Relaxed structures: Fm-3m Co(110) on Pm-3m SrMg(110)

3 cells of Co(110) on 1 of SrMg(110), with [1-1-2] along [001]; the film is strained by −2.6% and −2.6% in the plane and +2.8% along its normal. The learned potential PET-MAD placed the film on the substrate, for up to three pairs of terminations. DFT then relaxed up to 6 Å on each side of the interface, with the rest of the substrate held and the rest of the film rigid, and the same atoms of each slab alone.

The interface (30 Co, 4 Mg and 4 Sr atoms), relaxed in r2SCAN+rVV10:
38
Lattice="4.1791 0 0 0 5.9101 0 0 0 35.84" pbc="T T F"
Sr 0 2.946 6.799
Mg 2.089 5.902 7.004
Mg 2.092 2.956 9.698
Sr 0 5.909 9.805
Mg 2.094 0.008 12.612
Sr 0.004 2.96 12.701
Sr 0.008 0 15.489
Mg 2.098 2.952 15.892
Co 0.009 2.953 17.588
Co 2.683 1.023 17.749
Co 1.516 4.883 17.748
Co 0.654 0.981 18.84
Co 3.543 4.923 18.841
Co 2.099 2.953 18.871
Co 0.01 2.953 20.141
Co 2.784 0.981 20.17
Co 1.415 4.924 20.169
Co 0.701 0.984 21.399
Co 2.099 2.953 21.412
Co 3.498 4.922 21.399
Co 2.795 0.981 22.673
Co 0.009 2.952 22.666
Co 1.403 4.923 22.673
Co 0.706 0.982 23.924
Co 2.099 2.952 23.924
Co 3.492 4.922 23.924
Co 2.796 0.982 25.197
Co 0.01 2.952 25.197
Co 1.403 4.922 25.197
Co 0.706 0.982 26.47
Co 2.099 2.952 26.47
Co 3.492 4.922 26.47
Co 2.796 0.982 27.743
Co 0.01 2.952 27.743
Co 1.403 4.922 27.743
Co 0.706 0.982 29.017
Co 2.099 2.952 29.017
Co 3.492 4.922 29.017

The slab of Pm-3m SrMg(110) alone (4 Mg and 4 Sr atoms), relaxed in r2SCAN+rVV10:
8
Lattice="4.1791 0 0 0 5.9101 0 0 0 22.4" pbc="T T F"
Sr 0 2.946 6.728
Mg 2.089 5.902 6.934
Mg 2.092 2.956 9.627
Sr 0 5.909 9.735
Sr 0.005 2.958 12.595
Mg 2.095 0.002 12.816
Mg 2.096 2.978 15.355
Sr 0.007 0.02 15.66

The strained slab of Fm-3m Co(110) alone (30 Co atoms), relaxed in r2SCAN+rVV10:
30
Lattice="4.1791 0 0 0 5.9101 0 0 0 25.6" pbc="T T F"
Co 2.796 0.984 7.242
Co 0.01 2.954 7.242
Co 1.403 4.924 7.242
Co 0.707 0.983 8.359
Co 2.099 2.953 8.359
Co 3.493 4.923 8.359
Co 2.796 0.984 9.641
Co 0.01 2.954 9.641
Co 1.403 4.924 9.641
Co 0.707 0.984 10.905
Co 2.1 2.954 10.905
Co 3.493 4.924 10.905
Co 2.796 0.984 12.18
Co 0.01 2.954 12.18
Co 1.403 4.924 12.18
Co 0.707 0.984 13.437
Co 2.1 2.954 13.437
Co 3.493 4.924 13.437
Co 2.796 0.984 14.71
Co 0.01 2.954 14.71
Co 1.403 4.924 14.71
Co 0.707 0.984 15.983
Co 2.1 2.954 15.983
Co 3.493 4.924 15.983
Co 2.796 0.984 17.256
Co 0.01 2.954 17.256
Co 1.403 4.924 17.256
Co 0.707 0.984 18.53
Co 2.1 2.954 18.53
Co 3.493 4.924 18.53
